Relaxed crystal structures

LiBaNi(AsO4)2 (P1), relaxed in r2SCAN+U:
{"group": "P1", "cell": {"a": 8.391, "b": 8.348, "c": 8.497, "alpha": 34.06, "beta": 33.33, "gamma": 33.6}, "sites": [["Ba", "1a", 0, 0, 0], ["Ni", "1a", 0.1447, 0.1725, 0.1848], ["Li", "1a", 0.8189, 0.8304, 0.8419], ["As", "1a", 0.4121, 0.4399, 0.4346], ["As", "1a", 0.5553, 0.5626, 0.5924], ["O", "1a", 0.3705, 0.3553, 0.3512], ["O", "1a", 0.65, 0.6255, 0.6447], ["O", "1a", 0.1063, 0.4379, 0.7963], ["O", "1a", 0.7797, 0.1334, 0.4428], ["O", "1a", 0.4122, 0.8066, 0.1342], ["O", "1a", 0.8694, 0.5366, 0.2348], ["O", "1a", 0.2033, 0.8778, 0.5707], ["O", "1a", 0.5235, 0.211, 0.9085]]}
